Relaxed crystal structures

La16RhSi11 (P-4), relaxed in r2SCAN:
{"group": "P-4", "cell": {"a": 9.285, "c": 9.379}, "sites": [["La", "4h", 0.0644, 0.3023, 0.0528], ["La", "4h", 0.0701, 0.1826, 0.6846], ["La", "4h", 0.1827, 0.5641, 0.4393], ["La", "4h", 0.3162, 0.5653, 0.8093], ["Rh", "1a", 0, 0, 0], ["Si", "1d", 0.5, 0.5, 0.5], ["Si", "2g", 0, 0.5, 0.7469], ["Si", "4h", 0.1253, 0.2474, 0.3727], ["Si", "4h", 0.2473, 0.6199, 0.1239]]}

La16NiSi11 (P-4), relaxed in r2SCAN:
{"group": "P-4", "cell": {"a": 9.26, "c": 9.415}, "sites": [["La", "4h", 0.0666, 0.3032, 0.0524], ["La", "4h", 0.0723, 0.1828, 0.6826], ["La", "4h", 0.1821, 0.5637, 0.4385], ["La", "4h", 0.3158, 0.5658, 0.8088], ["Ni", "1a", 0, 0, 0], ["Si", "1d", 0.5, 0.5, 0.5], ["Si", "2g", 0, 0.5, 0.7463], ["Si", "4h", 0.1259, 0.2469, 0.3713], ["Si", "4h", 0.2457, 0.6208, 0.123]]}

La16SnSi11 (P-4), relaxed in r2SCAN:
{"group": "P-4", "cell": {"a": 9.386, "c": 9.39}, "sites": [["La", "4h", 0.0664, 0.186, 0.3123], ["La", "4h", 0.0688, 0.3266, 0.9388], ["La", "4h", 0.1846, 0.5663, 0.5587], ["La", "4h", 0.3159, 0.566, 0.1913], ["Sn", "1a", 0, 0, 0], ["Si", "1d", 0.5, 0.5, 0.5], ["Si", "2g", 0, 0.5, 0.2504], ["Si", "4h", 0.1258, 0.2511, 0.6256], ["Si", "4h", 0.2505, 0.6247, 0.8745]]}

La16ZnSi11 (P-4), no spin, relaxed in r2SCAN:
{"group": "P-4", "cell": {"a": 9.319, "c": 9.361}, "sites": [["La", "4h", 0.0707, 0.3244, 0.0565], ["La", "4h", 0.0707, 0.1843, 0.6863], ["La", "4h", 0.183, 0.5659, 0.4409], ["La", "4h", 0.3153, 0.5678, 0.8074], ["Zn", "1a", 0, 0, 0], ["Si", "1d", 0.5, 0.5, 0.5], ["Si", "2g", 0, 0.5, 0.7478], ["Si", "4h", 0.1249, 0.2485, 0.3724], ["Si", "4h", 0.2483, 0.6271, 0.1245]]}

La16OsSi11 (P-4), no spin, relaxed in r2SCAN:
{"group": "P-4", "cell": {"a": 9.295, "c": 9.346}, "sites": [["La", "4h", 0.0628, 0.2983, 0.0557], ["La", "4h", 0.0669, 0.1811, 0.6902], ["La", "4h", 0.1831, 0.5659, 0.4418], ["La", "4h", 0.3164, 0.5648, 0.8103], ["Os", "1a", 0, 0, 0], ["Si", "1d", 0.5, 0.5, 0.5], ["Si", "2g", 0, 0.5, 0.7479], ["Si", "4h", 0.1257, 0.2488, 0.3762], ["Si", "4h", 0.2493, 0.6202, 0.1254]]}

La16VSi11 (P-4), relaxed in r2SCAN:
{"group": "P-4", "cell": {"a": 9.343, "c": 9.369}, "sites": [["La", "4h", 0.0705, 0.1845, 0.3145], ["La", "4h", 0.0707, 0.3248, 0.9442], ["La", "4h", 0.1834, 0.5647, 0.5589], ["La", "4h", 0.3154, 0.5671, 0.1922], ["V", "1a", 0, 0, 0], ["Si", "1d", 0.5, 0.5, 0.5], ["Si", "2g", 0, 0.5, 0.2527], ["Si", "4h", 0.1256, 0.2488, 0.6279], ["Si", "4h", 0.249, 0.6245, 0.8749]]}

La16VSi11 (P-4), relaxed in PBEsol:
{"group": "P-4", "cell": {"a": 9.142, "c": 9.148}, "sites": [["La", "4h", 0.0754, 0.1813, 0.3109], ["La", "4h", 0.0746, 0.3267, 0.9483], ["La", "4h", 0.1792, 0.569, 0.5549], ["La", "4h", 0.3194, 0.5696, 0.1956], ["V", "1a", 0, 0, 0], ["Si", "1d", 0.5, 0.5, 0.5], ["Si", "2g", 0, 0.5, 0.2534], ["Si", "4h", 0.1253, 0.2474, 0.6288], ["Si", "4h", 0.2476, 0.6244, 0.8753]]}

La4Si3 (I-43d), relaxed in PBEsol:
{"group": "I-43d", "cell": {"a": 9.154}, "sites": [["La", "16c", 0.0702, 0.0702, 0.0702], ["Si", "12a", 0.375, 0, 0.25]]}

La16CuSi11 (P-4), relaxed in r2SCAN:
{"group": "P-4", "cell": {"a": 9.299, "c": 9.367}, "sites": [["La", "4h", 0.07, 0.3177, 0.0551], ["La", "4h", 0.0715, 0.1838, 0.6857], ["La", "4h", 0.1824, 0.5649, 0.4403], ["La", "4h", 0.3158, 0.567, 0.8078], ["Cu", "1a", 0, 0, 0], ["Si", "1d", 0.5, 0.5, 0.5], ["Si", "2g", 0, 0.5, 0.7478], ["Si", "4h", 0.1248, 0.2475, 0.3723], ["Si", "4h", 0.2471, 0.6242, 0.124]]}

La16Si11Sb (P-4), relaxed in r2SCAN:
{"group": "P-4", "cell": {"a": 9.384, "c": 9.367}, "sites": [["La", "4h", 0.0652, 0.1837, 0.3081], ["La", "4h", 0.0661, 0.3161, 0.9414], ["La", "4h", 0.1727, 0.5706, 0.5615], ["La", "4h", 0.3137, 0.5666, 0.1868], ["Si", "1a", 0, 0, 0], ["Si", "2g", 0, 0.5, 0.2494], ["Si", "4h", 0.1257, 0.2512, 0.6245], ["Si", "4h", 0.2499, 0.6259, 0.8735], ["Sb", "1d", 0.5, 0.5, 0.5]]}

La16IrSi11 (P-4), relaxed in r2SCAN:
{"group": "P-4", "cell": {"a": 9.283, "c": 9.378}, "sites": [["La", "4h", 0.065, 0.301, 0.0545], ["La", "4h", 0.069, 0.1816, 0.6866], ["La", "4h", 0.1827, 0.5648, 0.4403], ["La", "4h", 0.3161, 0.5645, 0.8096], ["Ir", "1a", 0, 0, 0], ["Si", "1d", 0.5, 0.5, 0.5], ["Si", "2g", 0, 0.5, 0.7471], ["Si", "4h", 0.1255, 0.2478, 0.3745], ["Si", "4h", 0.2473, 0.6192, 0.1244]]}
